Relaxed crystal structures

LaBe2P2 (I4/mmm), relaxed in r2SCAN:
{"group": "I4/mmm", "cell": {"a": 3.649, "c": 12.085}, "sites": [["La", "2a", 0, 0, 0], ["Be", "4d", 0, 0.5, 0.25], ["P", "4e", 0, 0, 0.355]]}

Rh2PbP2 (I4/mmm), relaxed in r2SCAN:
{"group": "I4/mmm", "cell": {"a": 3.949, "c": 11.883}, "sites": [["Pb", "2a", 0, 0, 0], ["Rh", "4d", 0, 0.5, 0.25], ["P", "4e", 0, 0, 0.3556]]}

LaRh2P2 (I4/mmm), relaxed in r2SCAN:
{"group": "I4/mmm", "cell": {"a": 3.907, "c": 11.663}, "sites": [["La", "2a", 0, 0, 0], ["Rh", "4d", 0, 0.5, 0.25], ["P", "4e", 0, 0, 0.3627]]}

AcRh2P2 (I4/mmm), relaxed in r2SCAN:
{"group": "I4/mmm", "cell": {"a": 3.928, "c": 12.2}, "sites": [["Ac", "2a", 0, 0, 0], ["Rh", "4d", 0, 0.5, 0.25], ["P", "4e", 0, 0, 0.3565]]}
